Relaxed structures from a DFT study of Cl at the coincidence interface of Mo(110) with N-terminated WC-type TaN(0001)

They can include metastable forms and reference structures, such as a clean host or a free molecule. Learned potentials proposed many of the starting structures, and made any amorphous part.

A slab (Mo89N56Ta42), relaxed in r2SCAN with the first 43 atoms held:
187
Lattice="0 7.7175 0 -13.6428 0 0 0 0 34.03" pbc="T T F"
Ta -7.311 0.34 13.397
Ta -13.247 1.516 13.412
Ta -2.503 2.002 13.376
Ta -5.38 2.527 13.371
Ta -8.296 3.112 13.43
Ta -0.578 4.255 13.393
Ta -3.467 4.739 13.373
Ta -6.343 5.292 13.394
Ta -12.262 6.477 13.447
Ta -1.54 6.986 13.381
Ta -4.421 7.488 13.366
Ta -10.272 0.92 13.471
Ta -11.268 3.704 13.487
Ta -9.288 5.874 13.455
N -6.949 1.996 14.668
N -7.91 4.771 14.691
N -5.987 6.945 14.685
N -8.869 7.511 14.684
N -12.034 0.483 14.808
N -1.248 0.929 14.797
N -4.09 1.382 14.767
N -9.873 2.564 14.752
N -13.005 3.226 14.801
N -2.207 3.646 14.785
N -5.044 4.138 14.751
N -0.305 5.943 14.792
N -3.147 6.373 14.777
N -10.993 5.407 14.867
Mo -2.553 1.939 16.229
Mo -5.4 2.187 16.242
Mo -0.736 4.326 16.245
Mo -3.5 4.634 16.224
Mo -1.613 6.983 16.233
Mo -4.436 7.294 16.222
Mo -13.432 1.659 16.27
Mo -9.119 4.539 16.331
Mo -6.352 4.677 16.347
Mo -12.505 6.724 16.314
Mo -10.798 1.793 16.408
Mo -8.129 2.03 16.39
Mo -9.86 7.12 16.394
Mo -7.203 7.239 16.376
Mo -11.783 4.179 16.456
N -1.129 0.95 6.517
N -4.053 1.507 6.498
N -6.981 2.057 6.526
N -12.824 3.148 6.547
N -2.103 3.709 6.507
N -5.029 4.264 6.503
N -7.955 4.81 6.543
N -0.156 5.908 6.531
N -3.078 6.467 6.499
N -6.005 7.019 6.512
N -11.851 0.389 6.557
N -9.903 2.596 6.564
N -10.877 5.35 6.565
N -8.93 7.561 6.554
Ta -2.456 2.037 7.529
Ta -5.387 2.59 7.528
Ta -3.432 4.795 7.524
Ta -6.365 5.344 7.542
Ta -1.482 6.996 7.541
Ta -4.409 7.552 7.521
Ta -7.343 0.38 7.557
Ta -10.27 0.921 7.597
Ta -13.18 1.476 7.572
Ta -8.321 3.133 7.576
Ta -11.241 3.676 7.6
Ta -0.509 4.236 7.557
Ta -9.296 5.885 7.591
Ta -12.211 6.433 7.588
N -1.174 0.915 9.124
N -4.11 1.458 9.104
N -7.051 2.009 9.132
N -2.151 3.668 9.113
N -5.091 4.213 9.109
N -8.026 4.767 9.15
N -0.197 5.879 9.139
N -3.129 6.421 9.106
N -6.072 6.968 9.118
N -11.9 0.367 9.166
N -9.968 2.568 9.173
N -12.867 3.125 9.156
N -10.934 5.325 9.175
N -8.999 7.525 9.162
Ta -7.361 0.352 10.521
Ta -13.203 1.473 10.536
Ta -2.483 2.011 10.494
Ta -5.409 2.554 10.493
Ta -8.336 3.112 10.542
Ta -0.534 4.226 10.519
Ta -3.458 4.762 10.489
Ta -6.385 5.311 10.509
Ta -1.508 6.977 10.504
Ta -4.433 7.515 10.487
Ta -10.284 0.916 10.566
Ta -11.256 3.676 10.572
Ta -9.31 5.872 10.559
Ta -12.229 6.434 10.555
N -4.101 1.441 11.929
N -2.164 3.663 11.944
N -5.073 4.197 11.937
N -3.132 6.407 11.933
N -6.044 6.954 11.939
N -11.914 0.385 12.007
N -1.191 0.92 11.956
N -7.022 2.002 11.95
N -9.959 2.572 12.016
N -12.885 3.145 11.994
N -8.001 4.765 11.974
N -10.94 5.336 12.027
N -0.218 5.893 11.973
N -8.982 7.523 11.99
Mo -0.846 0.586 18.5
Mo -6.302 0.712 18.496
Mo -3.575 0.691 18.472
Mo -1.765 3.199 18.496
Mo -7.24 3.281 18.495
Mo -4.483 3.281 18.481
Mo -13.589 5.705 18.544
Mo -8.166 5.829 18.527
Mo -2.665 5.807 18.478
Mo -5.397 5.856 18.479
Mo -11.799 0.553 18.596
Mo -9.059 0.663 18.605
Mo -12.709 3.116 18.618
Mo -9.972 3.195 18.622
Mo -10.878 5.73 18.609
Mo -5.413 1.981 20.742
Mo -2.689 1.951 20.731
Mo -3.602 4.54 20.727
Mo -4.503 7.118 20.739
Mo -1.791 7.09 20.746
Mo -13.613 1.925 20.772
Mo -10.867 1.921 20.812
Mo -8.125 1.943 20.784
Mo -11.789 4.492 20.81
Mo -9.03 4.503 20.796
Mo -6.315 4.55 20.753
Mo -0.886 4.511 20.763
Mo -12.702 7.063 20.785
Mo -9.947 7.071 20.803
Mo -7.214 7.1 20.762
Mo -11.789 0.643 23.002
Mo -9.038 0.649 23.006
Mo -3.612 0.648 22.978
Mo -0.883 0.649 22.988
Mo -6.323 0.656 22.995
Mo -12.702 3.219 22.998
Mo -9.957 3.219 23.017
Mo -7.221 3.238 23.013
Mo -4.507 3.229 22.972
Mo -1.797 3.224 22.971
Mo -13.615 5.793 22.992
Mo -10.872 5.791 23.009
Mo -8.136 5.798 23.011
Mo -5.417 5.801 22.985
Mo -2.698 5.8 22.975
Mo -13.607 1.941 25.226
Mo -10.875 1.934 25.238
Mo -8.135 1.94 25.239
Mo -5.411 1.94 25.225
Mo -2.695 1.938 25.216
Mo -11.787 4.514 25.245
Mo -6.31 4.512 25.246
Mo -3.618 4.532 25.226
Mo -0.876 4.507 25.21
Mo -12.697 7.078 25.24
Mo -9.962 7.089 25.229
Mo -7.206 7.063 25.246
Mo -4.509 7.083 25.235
Mo -1.786 7.084 25.227
Mo -9.048 4.512 25.252
Mo -6.34 0.68 27.325
Mo -3.598 0.716 27.312
Mo -0.862 0.688 27.346
Mo -7.227 3.151 27.322
Mo -4.479 3.194 27.323
Mo -1.79 3.242 27.345
Mo -8.228 5.791 27.339
Mo -2.618 5.794 27.33
Mo -11.784 0.618 27.358
Mo -9.056 0.63 27.357
Mo -9.981 3.181 27.358
Mo -12.707 3.258 27.355
Mo -10.842 5.783 27.368
Mo -0.006 5.808 27.358

A slab (ClMo89N56Ta42), relaxed in r2SCAN with the first 43 atoms held:
188
Lattice="0 7.7175 0 -13.6428 0 0 0 0 34.03" pbc="T T F"
Ta -7.311 0.34 13.397
Ta -13.247 1.516 13.412
Ta -2.503 2.002 13.376
Ta -5.38 2.527 13.371
Ta -8.296 3.112 13.43
Ta -0.578 4.255 13.393
Ta -3.467 4.739 13.373
Ta -6.343 5.292 13.394
Ta -12.262 6.477 13.447
Ta -1.54 6.986 13.381
Ta -4.421 7.488 13.366
Ta -10.272 0.92 13.471
Ta -11.268 3.704 13.487
Ta -9.288 5.874 13.455
N -6.949 1.996 14.668
N -7.91 4.771 14.691
N -5.987 6.945 14.685
N -8.869 7.511 14.684
N -12.034 0.483 14.808
N -1.248 0.929 14.797
N -4.09 1.382 14.767
N -9.873 2.564 14.752
N -13.005 3.226 14.801
N -2.207 3.646 14.785
N -5.044 4.138 14.751
N -0.305 5.943 14.792
N -3.147 6.373 14.777
N -10.993 5.407 14.867
Mo -2.553 1.939 16.229
Mo -5.4 2.187 16.242
Mo -0.736 4.326 16.245
Mo -3.5 4.634 16.224
Mo -1.613 6.983 16.233
Mo -4.436 7.294 16.222
Mo -13.432 1.659 16.27
Mo -9.119 4.539 16.331
Mo -6.352 4.677 16.347
Mo -12.505 6.724 16.314
Mo -10.798 1.793 16.408
Mo -8.129 2.03 16.39
Mo -9.86 7.12 16.394
Mo -7.203 7.239 16.376
Mo -11.783 4.179 16.456
Cl -4.412 7.531 3.313
Ta -4.364 7.618 5.592
N -4.004 1.63 6.293
N -3.041 6.512 6.38
N -5.991 7.092 6.417
N -1.225 0.943 6.527
N -4.993 4.335 6.493
N -11.85 0.404 6.59
N -6.871 2.106 6.551
N -9.837 2.597 6.596
N -12.824 3.153 6.575
N -2.185 3.733 6.556
N -7.828 4.83 6.595
N -10.832 5.351 6.6
N -0.181 5.93 6.565
N -8.829 7.593 6.608
Ta -5.273 2.622 7.449
Ta -3.377 4.929 7.545
Ta -6.288 5.457 7.534
Ta -7.288 0.406 7.624
Ta -10.261 0.898 7.62
Ta -13.218 1.449 7.588
Ta -2.452 2.051 7.563
Ta -8.299 3.144 7.619
Ta -11.234 3.651 7.61
Ta -0.511 4.218 7.587
Ta -9.274 5.88 7.625
Ta -12.207 6.413 7.602
Ta -1.465 6.975 7.619
N -1.143 0.911 9.136
N -4.074 1.581 9.079
N -2.104 3.672 9.141
N -5.089 4.245 9.079
N -3.017 6.368 9.131
N -6.182 6.949 9.137
N -11.898 0.357 9.179
N -7.102 1.999 9.153
N -9.981 2.559 9.182
N -12.857 3.12 9.166
N -8.077 4.755 9.185
N -10.941 5.316 9.185
N -0.168 5.876 9.16
N -9.033 7.516 9.188
Ta -4.428 7.527 10.359
Ta -7.375 0.348 10.534
Ta -13.195 1.471 10.547
Ta -2.484 2.021 10.493
Ta -5.4 2.564 10.467
Ta -0.52 4.222 10.537
Ta -3.443 4.772 10.491
Ta -6.399 5.316 10.503
Ta -1.497 6.972 10.519
Ta -10.292 0.912 10.579
Ta -8.346 3.11 10.559
Ta -11.258 3.671 10.582
Ta -9.324 5.866 10.577
Ta -12.224 6.431 10.568
N -4.107 1.437 11.903
N -5.074 4.196 11.935
N -3.136 6.416 11.922
N -6.038 6.956 11.926
N -11.913 0.385 12.015
N -1.188 0.922 11.966
N -7.02 2.003 11.955
N -9.959 2.572 12.025
N -12.881 3.143 12.003
N -2.162 3.665 11.95
N -8.002 4.767 11.982
N -10.942 5.333 12.037
N -0.212 5.893 11.985
N -8.985 7.524 12.002
Mo -0.845 0.586 18.5
Mo -6.304 0.712 18.495
Mo -3.574 0.687 18.474
Mo -1.765 3.199 18.495
Mo -7.239 3.282 18.494
Mo -4.482 3.28 18.48
Mo -13.588 5.703 18.544
Mo -8.164 5.827 18.525
Mo -2.663 5.805 18.477
Mo -5.399 5.855 18.477
Mo -11.801 0.551 18.596
Mo -9.06 0.661 18.605
Mo -12.705 3.113 18.62
Mo -9.972 3.195 18.625
Mo -10.876 5.729 18.612
Mo -5.414 1.982 20.74
Mo -2.686 1.954 20.734
Mo -3.599 4.541 20.728
Mo -4.498 7.121 20.732
Mo -1.784 7.086 20.745
Mo -13.615 1.923 20.777
Mo -10.866 1.918 20.819
Mo -8.126 1.941 20.788
Mo -11.795 4.487 20.811
Mo -9.033 4.5 20.796
Mo -6.315 4.547 20.76
Mo -0.879 4.51 20.761
Mo -12.699 7.063 20.787
Mo -9.951 7.062 20.802
Mo -7.214 7.1 20.769
Mo -11.789 0.642 23.009
Mo -3.601 0.647 22.954
Mo -0.878 0.646 22.986
Mo -9.041 0.657 23.005
Mo -6.318 0.655 22.98
Mo -12.698 3.216 23.009
Mo -9.962 3.223 23.009
Mo -7.218 3.242 23.009
Mo -4.504 3.219 22.973
Mo -1.796 3.222 22.983
Mo -13.616 5.791 22.999
Mo -10.865 5.792 23.018
Mo -8.135 5.807 23.014
Mo -5.424 5.787 22.982
Mo -2.691 5.794 22.965
Mo -13.608 1.938 25.246
Mo -8.143 1.924 25.179
Mo -5.431 1.954 25.212
Mo -2.688 1.954 25.199
Mo -11.785 4.503 25.249
Mo -3.621 4.54 25.223
Mo -0.875 4.513 25.235
Mo -9.961 7.061 25.229
Mo -7.194 7.069 25.235
Mo -4.492 7.092 25.156
Mo -1.793 7.105 25.241
Mo -10.861 1.909 25.264
Mo -9.024 4.48 25.252
Mo -6.313 4.51 25.267
Mo -12.698 7.076 25.251
Mo -3.682 0.709 27.341
Mo -9.951 3.152 27.327
Mo -1.809 3.234 27.341
Mo -4.408 3.289 27.314
Mo -8.245 5.703 27.336
Mo -2.713 5.857 27.312
Mo -11.781 0.615 27.365
Mo -8.975 0.562 27.36
Mo -0.886 0.679 27.356
Mo -12.669 3.236 27.362
Mo -10.859 5.774 27.354
Mo 0 5.78 27.357
Mo -6.749 1.773 27.519
Mo -5.877 7.17 27.527

A slab (Mo89N56Ta42), relaxed in r2SCAN with the first 43 atoms held:
187
Lattice="0 7.7175 0 -13.6428 0 0 0 0 34.03" pbc="T T F"
Ta -7.311 0.34 13.397
Ta -13.247 1.516 13.412
Ta -2.503 2.002 13.376
Ta -5.38 2.527 13.371
Ta -8.296 3.112 13.43
Ta -0.578 4.255 13.393
Ta -3.467 4.739 13.373
Ta -6.343 5.292 13.394
Ta -12.262 6.477 13.447
Ta -1.54 6.986 13.381
Ta -4.421 7.488 13.366
Ta -10.272 0.92 13.471
Ta -11.268 3.704 13.487
Ta -9.288 5.874 13.455
N -6.949 1.996 14.668
N -7.91 4.771 14.691
N -5.987 6.945 14.685
N -8.869 7.511 14.684
N -12.034 0.483 14.808
N -1.248 0.929 14.797
N -4.09 1.382 14.767
N -9.873 2.564 14.752
N -13.005 3.226 14.801
N -2.207 3.646 14.785
N -5.044 4.138 14.751
N -0.305 5.943 14.792
N -3.147 6.373 14.777
N -10.993 5.407 14.867
Mo -2.553 1.939 16.229
Mo -5.4 2.187 16.242
Mo -0.736 4.326 16.245
Mo -3.5 4.634 16.224
Mo -1.613 6.983 16.233
Mo -4.436 7.294 16.222
Mo -13.432 1.659 16.27
Mo -9.119 4.539 16.331
Mo -6.352 4.677 16.347
Mo -12.505 6.724 16.314
Mo -10.798 1.793 16.408
Mo -8.129 2.03 16.39
Mo -9.86 7.12 16.394
Mo -7.203 7.239 16.376
Mo -11.783 4.179 16.456
Ta -4.384 7.595 5.67
N -4.057 1.584 6.322
N -3.056 6.476 6.338
N -6.018 7.03 6.373
N -1.253 0.936 6.528
N -6.881 2.027 6.531
N -2.152 3.744 6.537
N -5.002 4.357 6.506
N -11.852 0.415 6.59
N -9.846 2.602 6.589
N -12.814 3.135 6.566
N -7.905 4.866 6.568
N -10.864 5.348 6.591
N -0.21 5.919 6.558
N -8.855 7.585 6.593
Ta -7.279 0.387 7.589
Ta -10.263 0.905 7.617
Ta -13.253 1.445 7.587
Ta -2.499 2.074 7.585
Ta -5.318 2.656 7.569
Ta -8.25 3.148 7.569
Ta -11.239 3.655 7.606
Ta -0.508 4.206 7.572
Ta -3.402 4.859 7.57
Ta -6.328 5.377 7.579
Ta -9.297 5.891 7.61
Ta -12.23 6.427 7.598
Ta -1.492 6.98 7.601
N -1.154 0.916 9.135
N -4.079 1.584 9.105
N -7.059 2.014 9.131
N -2.125 3.669 9.142
N -5.096 4.231 9.123
N -3.026 6.367 9.118
N -6.173 6.946 9.124
N -11.903 0.352 9.178
N -9.988 2.554 9.176
N -12.865 3.118 9.163
N -8.047 4.75 9.166
N -10.94 5.314 9.179
N -0.174 5.881 9.156
N -9.031 7.518 9.182
Ta -4.43 7.527 10.361
Ta -7.371 0.348 10.522
Ta -13.197 1.47 10.546
Ta -2.484 2.019 10.501
Ta -5.402 2.562 10.495
Ta -8.344 3.108 10.546
Ta -0.522 4.223 10.532
Ta -3.442 4.776 10.498
Ta -6.398 5.318 10.513
Ta -1.5 6.972 10.513
Ta -10.291 0.911 10.575
Ta -11.258 3.669 10.577
Ta -9.321 5.865 10.569
Ta -12.226 6.43 10.566
N -4.104 1.433 11.913
N -5.073 4.201 11.944
N -3.136 6.419 11.923
N -6.039 6.96 11.926
N -11.913 0.384 12.014
N -1.188 0.92 11.966
N -7.025 2.002 11.955
N -9.96 2.571 12.021
N -12.881 3.143 12.001
N -2.161 3.666 11.952
N -8.004 4.764 11.978
N -10.941 5.333 12.034
N -0.213 5.893 11.983
N -8.983 7.521 11.997
Mo -0.846 0.586 18.5
Mo -6.305 0.713 18.495
Mo -3.575 0.688 18.474
Mo -1.766 3.199 18.495
Mo -7.24 3.283 18.494
Mo -4.483 3.28 18.48
Mo -13.589 5.703 18.544
Mo -8.165 5.828 18.526
Mo -2.665 5.805 18.477
Mo -5.4 5.855 18.477
Mo -11.802 0.551 18.596
Mo -9.061 0.661 18.606
Mo -12.706 3.113 18.62
Mo -9.973 3.196 18.626
Mo -10.877 5.729 18.612
Mo -5.416 1.983 20.74
Mo -2.688 1.955 20.734
Mo -3.601 4.542 20.729
Mo -4.5 7.122 20.732
Mo -1.786 7.087 20.744
Mo -13.617 1.924 20.777
Mo -10.868 1.919 20.819
Mo -8.128 1.942 20.788
Mo -11.796 4.488 20.811
Mo -9.035 4.501 20.796
Mo -6.317 4.548 20.76
Mo -0.881 4.511 20.761
Mo -12.701 7.064 20.787
Mo -9.953 7.064 20.802
Mo -7.216 7.102 20.769
Mo -11.792 0.643 23.009
Mo -3.604 0.648 22.953
Mo -0.88 0.647 22.985
Mo -9.043 0.658 23.006
Mo -6.32 0.657 22.98
Mo -12.701 3.217 23.009
Mo -9.966 3.224 23.009
Mo -7.221 3.244 23.009
Mo -4.507 3.221 22.973
Mo -1.799 3.223 22.983
Mo -13.619 5.792 22.999
Mo -10.868 5.794 23.018
Mo -8.138 5.809 23.014
Mo -5.427 5.788 22.982
Mo -2.695 5.795 22.965
Mo -13.611 1.939 25.245
Mo -8.146 1.926 25.179
Mo -5.433 1.957 25.209
Mo -2.691 1.955 25.199
Mo -11.789 4.504 25.249
Mo -3.624 4.542 25.223
Mo -0.879 4.514 25.234
Mo -9.965 7.062 25.23
Mo -7.196 7.073 25.239
Mo -4.495 7.094 25.157
Mo -1.796 7.106 25.241
Mo -10.864 1.91 25.264
Mo -9.028 4.482 25.252
Mo -6.317 4.513 25.267
Mo -12.702 7.078 25.251
Mo -3.689 0.707 27.339
Mo -9.956 3.153 27.327
Mo -1.815 3.235 27.34
Mo -4.416 3.286 27.312
Mo -8.255 5.702 27.339
Mo -2.717 5.857 27.312
Mo -11.786 0.616 27.365
Mo -8.983 0.56 27.362
Mo -0.892 0.68 27.356
Mo -12.674 3.237 27.361
Mo -10.865 5.774 27.355
Mo -0.005 5.781 27.358
Mo -6.754 1.763 27.516
Mo -5.882 7.161 27.53
